Relaxed structures from a DFT study of these cases:
- Si on Ga's site with added H near the interface of amorphous SiO2 on amorphous InGaZnO4
- Si on Ga's site near the interface of amorphous SiO2 on amorphous InGaZnO4

They can include metastable forms and reference structures, such as a clean host or a free molecule. Learned potentials proposed many of the starting structures, and made any amorphous part.

A periodic cell (Ga19In20O150Si36Zn20, charge +2, net moment 1 μB), relaxed in r2SCAN:
245
Lattice="11 0 0 0 11 0 0 0 26.3236" pbc="T T T"
Si 9.35 10.086 0.087
O 4.744 10.301 0.125
O 7.657 9.997 0.205
O 9.847 0.546 0.417
Zn 8.914 2.131 0.446
O 6.778 1.918 0.468
Zn 0.48 5.827 0.524
O 1.59 7.493 0.508
O 4.696 3.735 0.627
Ga 6.297 0.17 0.725
O 2.155 2.519 0.725
O 2.079 10.415 0.803
In 5.441 5.817 0.926
O 9.578 6.042 0.984
O 6.683 7.488 1.142
O 10.044 9.055 1.157
Zn 3.024 3.899 1.936
In 8.67 7.606 1.878
Ga 0.94 8.773 1.855
O 9.143 3.255 2.022
In 1.86 1.014 2.164
O 1.112 4.778 2.158
O 6.044 10.88 2.507
Zn 4.582 9.458 2.635
O 4.298 5.46 2.671
Ga 10.748 3.645 2.781
O 2.697 8.513 2.834
Zn 7.918 2.416 3.149
O 10.966 7.522 3.068
O 0.707 10.295 3.138
O 3.478 10.993 3.317
O 0.492 2.075 3.36
O 3.203 2.608 3.448
O 6.126 2.915 3.405
O 8.182 8.63 3.643
Zn 3.678 7.064 3.727
Ga 5.513 4.592 3.809
O 6.976 5.714 3.849
Zn 0.84 5.962 3.822
Zn 7.391 10.349 3.85
In 4.998 1.272 4
Ga 2.222 9.895 4.147
O 8.529 0.925 4.203
O 5.132 8.328 4.221
O 10.377 4.551 4.423
In 10.614 0.671 4.668
Zn 6.837 7.512 4.822
In 9.982 8.245 4.76
O 2.404 6.225 4.934
Ga 2.53 2.258 5.142
In 8.452 5.017 5.148
O 6.169 0.006 5.288
O 1.722 0.617 5.4
O 4.718 4.673 5.47
O 2.656 9.089 5.714
O 8.596 6.996 5.779
O 10.571 9.898 5.772
O 4.233 1.965 5.946
Zn 5.01 9.426 5.942
O 7.352 3.409 6.046
O 0.208 7.068 6.109
O 1.771 3.608 6.2
In 7.803 1.282 6.332
O 10.001 1.884 6.345
Zn 10.806 3.647 6.273
Ga 3.059 5.013 6.258
Ga 1.918 7.59 6.495
Ga 5.483 3.558 6.773
O 6.18 8.027 6.86
O 9.441 4.876 7.199
In 1.915 10.521 7.253
O 3.124 6.474 7.421
O 8.088 10.547 7.448
Ga 9.994 6.717 7.472
Zn 9.946 9.891 7.618
O 4.24 10.183 7.604
Ga 4.434 1.006 7.723
O 6.02 1.939 7.725
O 3.773 3.929 7.87
O 6.278 4.964 7.881
Ga 7.446 8.864 7.913
Zn 5.256 6.7 7.996
Ga 7.956 4.097 8.069
O 2.655 1.275 8.199
O 9.161 8.171 8.249
O 1.574 8.626 8.184
Zn 10.222 1.652 8.387
O 0.24 0.009 8.48
O 8.367 2.326 8.531
Ga 2.209 3.017 8.464
O 0.384 3.278 8.735
O 0.272 6.168 8.807
In 2.25 6.985 9.412
Ga 6.752 1.637 9.485
O 4.385 7.598 9.525
O 6.817 9.113 9.632
Zn 4.599 4.176 9.689
Ga 10.59 4.706 9.666
O 4.97 0.783 9.75
O 8.654 4.83 9.841
In 4.751 9.626 9.756
Zn 0.893 9.641 10.002
O 6.419 3.496 10.145
O 2.99 3.033 10.233
O 3.416 5.566 10.596
O 2.826 10.107 10.726
O 7.582 0.657 10.795
Si 7.302 4.757 10.834
O 6.398 6.07 10.758
O 10.309 10.336 10.895
In 3.13 1.121 10.997
In 8.343 9.64 10.95
O 1.399 7.983 11.113
O 0.395 4.925 11.317
Ga 4.774 6.703 11.334
O 9.724 2.393 11.511
Zn 2.244 4.253 11.527
O 9.192 7.561 11.634
Ga 10.634 0.828 11.935
O 1.293 1.598 12.026
O 4.749 8.464 12.046
In 7.798 2.164 12.204
O 7.622 4.331 12.37
In 0.222 6.842 12.412
O 5.73 2.36 12.469
Zn 10.446 3.8 12.645
In 2.712 8.933 12.728
O 7.585 9.431 12.909
O 3.578 0.945 13.078
O 4.547 5.63 13.072
O 2.198 6.829 13.417
O 2.405 4.141 13.455
Zn 8.455 7.75 13.498
Ga 5.756 9.099 13.542
O 9.874 10.974 13.476
Si 5.049 1.388 13.624
O 10.153 5.471 13.648
O 10.349 8.3 13.72
O 1.32 10.071 13.744
O 5.949 0.043 13.76
In 5.84 4.085 13.888
Si 3.108 5.571 13.917
In 1.927 2.034 14.04
O 10.833 2.623 14.154
Si 10.801 9.801 14.173
Zn 7.9 10.965 14.21
O 8.198 1.949 14.274
O 6.623 7.588 14.331
O 4.09 9.138 14.524
O 4.92 2.436 14.822
Si 9.522 2.488 15.102
Si 9.765 5.422 15.226
O 8.644 6.595 15.447
O 6.441 5.133 15.46
O 3.453 5.564 15.494
O 9.142 3.979 15.608
Si 6.988 6.606 15.594
O 10.377 9.931 15.751
O 2.058 2.004 16.019
O 0.072 5.689 16.115
Si 4.059 9.631 16.092
O 9.841 1.481 16.316
O 5.421 10.486 16.303
O 7.933 10.753 16.406
O 2.766 10.508 16.452
Si 9.561 10.939 16.714
Si 3.585 5.052 17.042
O 6.579 7.298 16.982
O 4.415 3.692 17.093
O 4.178 8.405 17.118
Si 2.465 0.96 17.153
Si 6.531 0.132 17.255
O 6.312 1.725 17.388
O 2.082 4.887 17.627
Si 0.582 5.489 17.633
Si 5.233 7.443 17.879
O 3.789 1.363 18.015
Si 4.969 2.47 17.965
O 4.426 6.058 17.996
O 1.266 0.816 18.226
O 0.583 6.971 18.288
O 9.905 10.686 18.252
O 10.573 4.523 18.455
O 6.562 10.473 18.724
Si 10.923 0.665 19.085
O 10.096 2.041 19.269
O 5.776 8.032 19.295
O 5.372 3.021 19.44
O 2.621 8.093 19.586
Si 10.349 3.558 19.737
Si 1.178 7.367 19.726
Si 5.913 9.553 19.89
O 4.383 9.935 20.28
O 3.147 3.985 20.431
O 0.276 0.031 20.515
O 0.197 8.391 20.503
O 0.673 3.511 20.649
O 1.377 6.019 20.584
Si 4.727 3.818 20.677
O 9.114 4.092 20.664
Si 3.362 8.815 20.84
O 5.299 5.329 20.856
Si 1.798 4.553 21.088
O 6.747 9.725 21.253
Si 0.646 9.708 21.35
O 4.08 7.644 21.72
O 2.226 9.582 21.695
O 4.977 3.004 22.053
Si 5.041 6.388 22.052
Si 8.841 3.958 22.252
O 6.498 6.957 22.414
O 7.565 3.023 22.544
O 1.949 4.669 22.692
O 6.105 0.817 22.848
O 8.924 8.026 22.825
O 10.883 9.776 22.754
Si 6.786 10.352 22.765
O 10.205 3.437 22.949
Si 6.136 2.412 23.002
O 8.561 5.399 23.005
O 8.371 10.594 23.07
Si 7.877 6.871 23.201
O 4.401 5.555 23.32
Si 9.461 9.456 23.396
Si 2.954 5.048 23.884
O 6.117 9.383 23.855
O 5.811 2.833 24.548
Si 10.607 3.463 24.517
O 2.392 6.337 24.715
O 0.764 2.371 24.8
O 3.014 3.702 24.813
O 7.605 6.919 24.816
O 9.683 9.397 24.99
O 3.006 0.922 25.149
O 10.925 4.945 25.144
O 2.869 9.085 25.07
O 9.149 3.192 25.235
Si 2.265 2.377 25.423
In 8.733 5.277 25.614
In 6.231 8.443 25.624
Si 2.788 7.569 25.691
Si 3.157 10.469 25.901
Si 5.984 3.213 26.105
O 4.342 7.279 26.18
O 6.903 4.561 26.311

A periodic cell (Ga19In20O150Si36Zn20, charge +1), relaxed in HSE06:
245
Lattice="11 0 0 0 11 0 0 0 26.3236" pbc="T T T"
O 6.867 4.568 -0.002
O 4.741 10.322 0.035
Si 9.31 10.096 0.094
O 7.619 9.983 0.185
O 9.76 0.56 0.438
O 6.716 1.914 0.425
O 1.548 7.499 0.522
Zn 8.849 2.166 0.569
O 4.645 3.772 0.574
Zn 0.425 5.818 0.595
Ga 6.264 0.172 0.705
O 2.147 2.521 0.729
O 2.111 10.456 0.814
In 5.383 5.818 0.903
O 9.519 6.058 1.007
O 6.645 7.47 1.111
O 9.992 9.053 1.164
In 8.608 7.618 1.873
Ga 0.906 8.743 1.9
Zn 2.993 3.89 1.964
In 1.86 1.022 2.182
O 9.068 3.233 2.171
O 1.037 4.755 2.222
O 6.013 10.823 2.472
O 4.301 5.444 2.671
Zn 4.562 9.429 2.68
O 2.676 8.49 2.845
Ga 10.681 3.631 2.892
O 10.958 7.505 3.101
O 0.705 10.283 3.12
O 5.992 2.882 3.208
O 3.465 10.966 3.344
O 0.458 2.045 3.372
Zn 7.842 2.496 3.409
O 3.124 2.56 3.434
Zn 3.638 7.026 3.74
O 8.154 8.583 3.659
Ga 5.53 4.552 3.791
Zn 7.379 10.334 3.825
O 6.991 5.654 3.943
Zn 0.785 5.927 3.907
In 4.986 1.25 3.982
O 8.529 0.87 4.226
O 5.107 8.27 4.228
Ga 2.198 9.875 4.154
O 10.324 4.538 4.541
In 10.599 0.637 4.66
Zn 6.822 7.455 4.818
In 9.949 8.187 4.78
O 2.394 6.177 4.97
Ga 2.492 2.219 5.14
O 6.144 10.968 5.248
O 1.694 0.574 5.402
O 4.722 4.61 5.449
In 8.383 4.974 5.38
O 7.258 3.218 5.645
O 2.601 9.046 5.712
O 10.537 9.857 5.735
O 8.6 6.978 5.844
O 4.195 1.907 5.892
Zn 5.03 9.405 5.912
O 0.197 7.043 6.141
O 1.793 3.575 6.234
In 7.856 1.267 6.337
O 10.031 1.86 6.335
Ga 3.098 4.96 6.274
Zn 10.791 3.652 6.38
Ga 1.916 7.541 6.52
Ga 5.598 3.533 6.712
O 6.192 8.012 6.856
In 1.93 10.489 7.247
O 9.352 4.839 7.378
O 3.155 6.434 7.428
O 8.111 10.524 7.435
Ga 9.984 6.669 7.509
Ga 4.434 0.993 7.619
O 6.056 1.869 7.604
Zn 9.965 9.858 7.589
O 4.226 10.167 7.553
O 6.418 4.963 7.724
O 3.876 3.887 7.865
Ga 7.473 8.838 7.885
Zn 5.269 6.652 7.955
O 2.676 1.252 8.173
O 1.632 8.604 8.204
O 9.175 8.149 8.279
Zn 10.257 1.649 8.367
Ga 2.291 3.005 8.44
O 8.404 2.316 8.482
O 0.257 10.974 8.463
Ga 7.855 4.122 8.622
O 0.458 3.272 8.709
O 0.369 6.162 8.78
Ga 6.719 1.575 9.388
In 2.323 6.97 9.431
O 4.437 7.597 9.503
O 6.81 9.187 9.576
O 4.968 0.743 9.678
Zn 4.739 4.064 9.74
Ga 10.733 4.707 9.663
In 4.722 9.623 9.675
O 6.54 3.38 9.948
O 8.843 4.964 10.044
Zn 0.889 9.614 9.994
O 3.04 3.01 10.22
O 3.59 5.548 10.571
O 2.845 10.09 10.727
O 7.594 0.796 10.797
O 6.581 6.25 10.768
In 8.274 9.839 10.848
O 10.271 10.341 10.86
In 3.14 1.101 10.969
O 1.391 7.957 11.102
O 0.556 4.938 11.301
Si 8.002 5.737 11.312
Ga 4.899 6.722 11.322
O 9.811 2.473 11.43
Zn 2.41 4.289 11.523
In 7.799 2.613 11.841
O 8.997 6.927 11.779
Ga 10.62 0.861 11.887
O 1.315 1.536 12.013
O 4.766 8.466 12.057
O 5.806 2.541 12.426
In 0.221 6.827 12.415
O 7.733 4.637 12.495
Zn 10.651 3.779 12.624
In 2.735 8.894 12.729
O 7.608 9.442 12.761
O 3.674 1.121 13.02
O 4.621 5.673 13.086
O 9.945 0 13.436
O 2.502 4.146 13.447
O 2.251 6.827 13.389
Zn 8.524 7.853 13.493
Ga 5.789 9.166 13.512
O 5.993 0.111 13.64
Si 5.167 1.511 13.553
O 10.408 8.345 13.64
O 10.371 5.411 13.699
O 1.385 10.073 13.753
Zn 7.953 0.141 13.851
In 5.966 4.179 13.912
Si 3.174 5.589 13.907
In 1.982 2.025 14.008
O 8.282 2.073 14.004
O 10.918 2.615 14.138
Si 10.853 9.817 14.145
O 6.715 7.766 14.417
O 4.128 9.213 14.503
O 5.118 2.489 14.806
Si 9.533 2.502 14.978
Si 9.831 5.405 15.218
O 8.719 6.598 15.379
O 6.442 5.277 15.482
O 3.467 5.599 15.492
O 9.164 3.975 15.55
Si 7.079 6.708 15.613
O 10.37 9.942 15.703
O 2.152 1.965 15.973
Si 4.112 9.672 16.076
O 9.787 1.484 16.197
O 0.082 5.673 16.173
O 5.422 10.597 16.264
O 7.926 10.765 16.44
O 2.795 10.477 16.513
Si 9.541 10.955 16.651
Si 3.63 5.099 17.033
O 6.728 7.341 17.049
Si 2.51 0.958 17.149
O 4.426 3.719 17.083
O 4.313 8.431 17.07
Si 6.544 0.178 17.245
O 6.343 1.772 17.417
O 2.136 4.958 17.653
Si 0.615 5.501 17.673
Si 5.333 7.471 17.87
O 3.819 1.389 18.016
Si 4.987 2.505 17.96
O 4.51 6.096 17.959
O 1.299 0.875 18.211
O 9.953 10.722 18.179
O 0.57 6.987 18.312
O 10.633 4.519 18.505
O 6.508 10.506 18.712
Si 10.95 0.674 19.044
O 10.119 2.041 19.267
O 5.796 8.06 19.312
O 5.364 3.069 19.436
O 2.606 8.097 19.606
Si 1.167 7.368 19.747
Si 10.366 3.545 19.765
Si 5.898 9.587 19.887
O 4.366 9.938 20.292
O 0.291 0.008 20.462
O 3.13 3.979 20.456
O 0.187 8.377 20.538
O 1.367 6.007 20.578
O 0.665 3.495 20.71
Si 4.711 3.83 20.683
O 9.12 4.069 20.679
O 5.265 5.343 20.876
Si 3.35 8.821 20.853
Si 1.786 4.554 21.109
O 6.736 9.78 21.244
Si 0.635 9.715 21.346
O 4.067 7.657 21.735
O 2.212 9.588 21.705
O 4.973 2.997 22.039
Si 5.021 6.4 22.072
Si 8.828 3.963 22.265
O 6.482 6.958 22.424
O 7.548 3.035 22.546
O 1.928 4.711 22.703
O 10.858 9.812 22.738
O 8.91 8.045 22.84
Si 6.777 10.368 22.767
O 6.096 0.829 22.885
Si 6.122 2.425 23.006
O 10.161 3.438 23.007
O 8.55 5.418 22.975
O 8.358 10.61 23.068
Si 7.868 6.88 23.201
O 4.373 5.574 23.337
Si 9.449 9.478 23.401
O 6.124 9.371 23.835
Si 2.925 5.07 23.901
O 5.784 2.882 24.529
Si 10.561 3.471 24.575
O 2.364 6.355 24.73
O 0.725 2.386 24.835
O 2.968 3.714 24.805
O 7.594 6.915 24.812
O 9.681 9.435 24.991
O 2.967 0.94 25.123
O 2.815 9.101 25.078
O 10.88 4.958 25.181
O 9.126 3.203 25.322
Si 2.235 2.388 25.431
In 8.695 5.285 25.646
In 6.201 8.451 25.612
Si 2.743 7.591 25.706
Si 3.141 10.493 25.886
Si 5.947 3.227 26.096
O 4.299 7.304 26.185

A periodic cell (Ga19In20O150Si36Zn20, net moment 1 μB), relaxed in HSE06:
245
Lattice="11 0 0 0 11 0 0 0 26.3236" pbc="T T T"
O 4.751 10.337 -0.001
Si 9.305 10.088 0.091
O 7.615 9.991 0.17
O 9.763 0.556 0.405
O 6.719 1.918 0.413
O 1.542 7.508 0.514
Zn 8.851 2.159 0.571
O 4.64 3.771 0.565
Zn 0.433 5.817 0.595
Ga 6.262 0.178 0.702
O 2.142 2.527 0.719
O 2.128 10.476 0.804
In 5.379 5.822 0.917
O 9.532 6.053 1.013
O 6.662 7.46 1.102
O 9.98 9.049 1.165
In 8.618 7.6 1.908
Ga 0.891 8.732 1.916
Zn 2.981 3.898 1.97
In 1.862 1.026 2.183
O 9.059 3.239 2.159
O 1.036 4.759 2.215
O 6.008 10.821 2.463
O 4.285 5.441 2.669
Zn 4.558 9.426 2.687
O 2.653 8.487 2.845
Ga 10.675 3.634 2.885
O 10.931 7.501 3.105
O 0.698 10.284 3.112
O 5.984 2.889 3.194
O 3.463 10.963 3.341
O 0.444 2.043 3.353
Zn 7.837 2.509 3.416
O 3.114 2.557 3.426
Zn 3.625 7.025 3.741
O 8.146 8.583 3.676
Ga 5.527 4.558 3.791
Zn 7.372 10.335 3.825
O 6.989 5.663 3.931
Zn 0.772 5.926 3.915
In 4.984 1.255 3.979
O 8.524 0.872 4.215
O 5.095 8.266 4.218
Ga 2.189 9.88 4.154
O 10.324 4.541 4.533
In 10.592 0.639 4.656
Zn 6.81 7.455 4.827
In 9.94 8.191 4.802
O 2.384 6.178 4.971
Ga 2.487 2.225 5.138
O 6.134 10.967 5.244
O 1.69 0.578 5.391
O 4.718 4.616 5.449
In 8.381 4.978 5.377
O 7.25 3.218 5.637
O 2.598 9.047 5.711
O 10.556 9.861 5.747
O 4.19 1.912 5.888
O 8.592 6.979 5.868
Zn 5.014 9.404 5.905
O 1.787 3.576 6.236
O 0.191 7.041 6.154
In 7.849 1.263 6.33
O 10.025 1.861 6.332
Ga 3.092 4.962 6.273
Zn 10.784 3.654 6.373
Ga 1.912 7.544 6.524
Ga 5.597 3.536 6.71
O 6.177 8.007 6.844
In 1.914 10.494 7.241
O 9.35 4.834 7.389
O 3.152 6.434 7.429
O 8.104 10.52 7.431
Ga 9.975 6.669 7.522
O 4.218 10.17 7.549
Ga 4.426 0.997 7.611
O 6.052 1.867 7.602
Zn 9.958 9.861 7.596
O 6.414 4.957 7.735
O 3.875 3.886 7.867
Zn 5.261 6.647 7.948
Ga 7.465 8.829 7.869
O 2.671 1.252 8.174
O 1.636 8.606 8.214
O 9.168 8.153 8.299
Zn 10.256 1.651 8.362
Ga 2.288 3.007 8.443
O 8.4 2.309 8.487
O 0.251 10.976 8.471
Ga 7.859 4.119 8.619
O 0.456 3.267 8.721
O 0.358 6.168 8.797
Ga 6.72 1.564 9.382
In 2.321 6.959 9.433
O 4.435 7.59 9.51
O 6.794 9.178 9.558
O 4.967 0.744 9.68
Zn 4.743 4.063 9.733
Ga 10.733 4.703 9.668
In 4.711 9.623 9.653
O 6.546 3.371 9.959
Zn 0.896 9.606 9.986
O 8.842 4.951 10.06
O 3.043 3.007 10.226
O 3.598 5.54 10.584
O 2.849 10.085 10.739
O 7.597 0.785 10.798
O 6.59 6.257 10.785
In 8.281 9.823 10.801
O 10.281 10.322 10.87
In 3.151 1.098 10.971
O 1.395 7.951 11.114
O 0.557 4.929 11.311
Si 8.008 5.735 11.32
Ga 4.901 6.726 11.313
O 9.815 2.462 11.438
Zn 2.414 4.285 11.525
In 7.797 2.624 11.809
O 9.009 6.919 11.787
Ga 10.628 0.849 11.877
O 1.32 1.529 12.023
O 4.768 8.455 12.073
O 5.815 2.537 12.434
In 0.223 6.818 12.416
O 7.736 4.636 12.507
Zn 10.655 3.766 12.627
In 2.735 8.887 12.718
O 7.606 9.442 12.728
O 3.683 1.122 13.032
O 4.626 5.669 13.1
O 2.251 6.821 13.402
O 9.963 10.998 13.442
O 2.507 4.14 13.456
Zn 8.529 7.87 13.476
Ga 5.796 9.166 13.507
Si 5.176 1.51 13.562
O 6.001 0.107 13.651
O 10.368 5.401 13.703
O 10.411 8.338 13.652
Zn 7.967 0.149 13.767
O 1.397 10.059 13.776
In 5.977 4.18 13.908
Si 3.179 5.584 13.912
In 1.986 2.023 14.007
O 8.289 2.069 13.998
O 10.925 2.616 14.154
Si 10.862 9.81 14.153
O 6.745 7.782 14.428
O 4.141 9.21 14.512
O 5.136 2.489 14.816
Si 9.533 2.493 14.979
Si 9.834 5.392 15.221
O 8.733 6.589 15.406
O 6.442 5.287 15.48
O 3.465 5.6 15.501
O 9.163 3.964 15.56
Si 7.095 6.711 15.616
O 10.373 9.934 15.71
O 2.162 1.961 15.977
Si 4.122 9.671 16.079
O 9.783 1.475 16.202
O 0.096 5.651 16.17
O 5.425 10.602 16.278
O 2.804 10.472 16.524
O 7.932 10.747 16.483
Si 9.544 10.946 16.657
Si 3.638 5.101 17.037
O 4.434 3.721 17.088
O 6.738 7.342 17.055
O 4.321 8.432 17.079
Si 2.523 0.957 17.15
Si 6.55 0.178 17.258
O 6.355 1.775 17.425
O 2.147 4.96 17.667
Si 0.623 5.494 17.67
Si 5.343 7.471 17.871
O 3.831 1.389 18.019
Si 4.997 2.506 17.96
O 4.519 6.096 17.965
O 1.318 0.878 18.222
O 9.977 10.712 18.183
O 0.566 6.983 18.304
O 10.642 4.513 18.506
O 6.496 10.518 18.731
Si 10.966 0.669 19.045
O 10.13 2.034 19.265
O 5.802 8.06 19.316
O 5.367 3.07 19.438
O 2.601 8.093 19.603
Si 1.16 7.367 19.74
Si 10.373 3.538 19.763
Si 5.896 9.585 19.895
O 4.362 9.929 20.302
O 0.304 0.009 20.468
O 3.133 3.991 20.455
O 0.182 8.379 20.529
O 1.354 6.006 20.571
O 0.67 3.492 20.711
Si 4.712 3.828 20.686
O 9.12 4.054 20.667
O 5.277 5.336 20.881
Si 3.346 8.809 20.854
Si 1.786 4.559 21.109
O 6.737 9.777 21.248
Si 0.634 9.71 21.348
O 4.061 7.641 21.73
O 2.208 9.573 21.709
O 4.965 2.986 22.037
Si 5.025 6.394 22.075
Si 8.823 3.961 22.254
O 6.48 6.964 22.424
O 7.54 3.035 22.534
O 1.928 4.725 22.699
O 10.856 9.807 22.737
O 8.907 8.047 22.824
Si 6.78 10.365 22.773
O 6.098 0.825 22.882
O 8.55 5.423 22.936
Si 6.119 2.422 23.006
O 10.153 3.436 23
O 8.363 10.611 23.067
Si 7.871 6.878 23.195
O 4.375 5.569 23.336
Si 9.447 9.472 23.402
O 6.132 9.362 23.833
Si 2.923 5.079 23.903
O 5.782 2.882 24.524
Si 10.556 3.477 24.57
O 2.367 6.371 24.721
O 0.724 2.393 24.82
O 2.963 3.722 24.798
O 7.606 6.908 24.802
O 9.677 9.416 24.989
O 2.966 0.951 25.101
O 2.815 9.11 25.069
O 10.879 4.964 25.168
O 9.126 3.206 25.32
Si 2.232 2.394 25.425
In 6.207 8.452 25.621
In 8.694 5.286 25.667
Si 2.743 7.604 25.707
Si 3.148 10.507 25.873
Si 5.943 3.23 26.093
O 4.297 7.311 26.186
O 6.86 4.574 26.31

A periodic cell (Ga19HIn20O150Si36Zn20, charge +3, net moment 1 μB), relaxed in r2SCAN:
246
Lattice="11 0 0 0 11 0 0 0 26.3236" pbc="T T T"
O 6.878 4.537 0.015
Si 9.328 10.087 0.118
O 7.633 9.961 0.218
O 4.702 10.267 0.155
O 9.795 0.539 0.52
O 6.737 1.888 0.453
Zn 8.884 2.14 0.507
Zn 0.444 5.791 0.542
O 1.549 7.465 0.518
O 4.649 3.727 0.602
Ga 6.271 0.145 0.722
O 2.124 2.507 0.75
In 5.374 5.793 0.885
O 2.039 10.39 0.85
O 9.541 6.037 0.974
O 6.575 7.492 1.157
O 10.011 9.033 1.184
In 8.577 7.584 1.811
Ga 0.907 8.747 1.847
Zn 3.009 3.871 1.952
O 9.123 3.293 2.065
In 1.855 1.006 2.197
O 1.086 4.759 2.197
O 6.029 10.822 2.509
Zn 4.595 9.401 2.626
O 4.279 5.438 2.675
Ga 10.721 3.638 2.842
O 2.727 8.465 2.823
O 0.007 7.51 3.099
Zn 7.852 2.505 3.19
O 6.01 2.881 3.21
O 0.69 10.241 3.211
O 0.48 2.06 3.39
O 3.479 10.953 3.357
O 3.159 2.559 3.47
O 8.134 8.551 3.608
Zn 3.668 7.009 3.742
Ga 5.525 4.552 3.77
Zn 0.844 5.939 3.833
Zn 7.47 10.334 3.759
O 6.989 5.663 3.892
In 5.018 1.234 3.989
O 8.534 0.945 4.093
Ga 2.246 9.81 4.122
O 5.118 8.278 4.279
O 10.378 4.543 4.514
In 10.593 0.646 4.649
In 9.946 8.23 4.722
Zn 6.85 7.459 4.775
O 2.388 6.185 4.995
Ga 2.522 2.19 5.165
In 8.408 4.955 5.285
O 6.266 10.96 5.277
O 4.724 4.598 5.437
O 1.644 0.59 5.473
O 7.278 3.23 5.685
O 2.603 9.073 5.729
O 9.883 10.001 5.728
O 8.625 6.951 5.827
O 4.231 1.857 5.942
Zn 5.091 9.416 5.922
In 7.845 1.218 6.193
O 0.202 7.227 6.154
O 1.814 3.539 6.306
Zn 10.806 3.633 6.308
Ga 3.112 4.96 6.271
O 9.952 1.873 6.352
Ga 1.955 7.553 6.521
Ga 5.628 3.537 6.699
O 6.253 8.073 6.935
O 9.406 4.822 7.335
In 2.065 10.528 7.29
O 3.195 6.449 7.432
Ga 9.976 6.695 7.443
Zn 10.021 9.888 7.631
O 4.289 10.165 7.556
Ga 4.562 0.996 7.711
O 6.143 1.952 7.679
O 6.467 5.004 7.657
O 3.91 3.918 7.865
Zn 5.28 6.645 7.899
O 7.852 10.723 7.893
Ga 7.513 8.861 7.978
O 9.218 8.219 8.245
O 1.698 8.639 8.248
O 2.8 1.253 8.329
O 0.302 0.034 8.373
Zn 10.297 1.695 8.368
Ga 2.31 3.017 8.416
Ga 7.936 4.129 8.46
O 8.46 2.359 8.691
O 0.352 6.192 8.75
O 0.486 3.279 8.767
Ga 7.115 1.032 9.164
In 2.338 6.957 9.434
O 4.528 7.561 9.508
O 5.226 0.6 9.647
Zn 4.698 4.147 9.705
Ga 10.714 4.746 9.659
O 6.997 8.86 9.85
In 4.718 9.575 9.752
O 8.804 5.048 10.003
Zn 0.999 9.617 9.978
O 6.572 3.932 10.11
O 3.113 3.059 10.217
H 6.89 7.928 10.186
O 3.53 5.577 10.626
O 2.876 10.141 10.714
O 7.737 0.519 10.82
O 10.485 10.425 10.828
In 3.164 1.146 10.931
Si 7.433 5.046 10.984
O 6.637 6.45 11
O 1.504 7.986 11.126
In 8.61 9.646 11.214
O 0.521 4.957 11.31
O 9.753 2.476 11.448
Ga 4.829 6.705 11.439
Zn 2.344 4.231 11.543
O 9.305 7.588 11.713
Ga 10.701 0.935 11.886
O 1.352 1.712 11.971
In 7.785 2.245 11.991
O 4.772 8.499 12.05
O 5.751 2.388 12.341
In 0.337 6.842 12.434
O 7.657 4.428 12.464
Zn 10.507 3.841 12.615
In 2.755 8.979 12.77
O 3.609 0.977 13.006
O 4.622 5.625 13.1
O 7.654 9.389 13.054
O 9.88 10.982 13.339
O 2.284 6.851 13.432
Si 5.095 1.409 13.515
O 2.462 4.159 13.469
O 10.219 5.503 13.636
Zn 8.512 7.709 13.613
Ga 5.784 9.097 13.579
O 5.962 0.047 13.655
O 10.431 8.34 13.68
O 1.349 10.171 13.714
In 5.951 4.082 13.927
Si 3.173 5.579 13.942
In 1.972 2.045 14.019
O 8.215 1.99 14.122
O 10.858 2.615 14.091
Si 10.824 9.871 14.112
Zn 7.878 0.04 14.203
O 6.57 7.55 14.36
O 4.099 9.161 14.531
O 5.004 2.428 14.742
Si 9.516 2.502 15.005
Si 9.791 5.428 15.206
O 8.652 6.606 15.396
O 9.138 3.99 15.521
O 6.467 5.116 15.537
O 3.495 5.59 15.514
Si 6.982 6.602 15.627
O 10.355 9.993 15.67
O 2.101 1.994 15.989
O 0.071 5.685 16.124
Si 4.073 9.643 16.109
O 9.808 1.514 16.239
O 5.426 10.523 16.265
O 7.922 10.784 16.382
O 2.767 10.495 16.479
Si 9.55 10.979 16.671
O 6.626 7.298 17.024
O 4.415 3.685 17.074
Si 3.603 5.058 17.058
O 4.232 8.414 17.122
Si 2.474 0.965 17.153
Si 6.525 0.147 17.252
O 6.315 1.74 17.395
O 2.091 4.897 17.621
Si 0.587 5.49 17.646
Si 5.263 7.442 17.906
O 3.797 1.365 18.018
Si 4.97 2.481 17.975
O 4.452 6.058 18.009
O 1.256 0.866 18.204
O 9.915 10.713 18.196
O 0.584 6.975 18.287
O 10.575 4.522 18.459
O 6.54 10.464 18.708
Si 10.916 0.683 19.065
O 10.069 2.047 19.259
O 5.786 8.03 19.325
O 5.368 3.049 19.44
O 2.616 8.08 19.602
Si 10.335 3.559 19.743
Si 1.167 7.363 19.734
Si 5.905 9.56 19.9
O 4.372 9.932 20.285
O 3.132 3.992 20.413
O 0.264 0.024 20.48
O 0.183 8.387 20.504
O 0.661 3.49 20.65
O 1.348 6.006 20.582
Si 4.709 3.832 20.681
O 9.111 4.106 20.678
O 5.275 5.343 20.878
Si 3.348 8.817 20.854
Si 1.781 4.542 21.082
Si 0.625 9.713 21.341
O 6.743 9.745 21.259
O 4.065 7.656 21.748
O 2.204 9.591 21.694
O 4.949 3.008 22.051
Si 5.018 6.393 22.081
Si 8.825 3.962 22.264
O 7.537 3.038 22.538
O 6.478 6.955 22.451
O 1.933 4.649 22.685
O 10.85 9.797 22.737
O 6.082 0.827 22.85
Si 6.762 10.362 22.777
O 8.906 8.033 22.878
Si 6.111 2.421 22.998
O 10.177 3.42 22.97
O 8.549 5.399 23.041
O 8.34 10.599 23.108
Si 7.86 6.873 23.236
O 4.369 5.556 23.344
Si 9.448 9.474 23.419
Si 2.918 5.033 23.888
O 6.07 9.397 23.859
O 5.784 2.847 24.541
Si 10.572 3.42 24.539
O 2.329 6.322 24.707
O 0.729 2.328 24.825
O 2.965 3.688 24.822
O 7.576 6.913 24.852
O 9.708 9.448 25.011
O 2.806 9.077 25.092
O 2.973 0.903 25.192
O 10.896 4.899 25.175
O 9.114 3.148 25.255
Si 2.231 2.361 25.444
In 8.703 5.238 25.608
In 6.167 8.431 25.61
Si 2.731 7.549 25.682
Si 3.113 10.447 25.933
Si 5.953 3.194 26.104
O 4.289 7.259 26.151
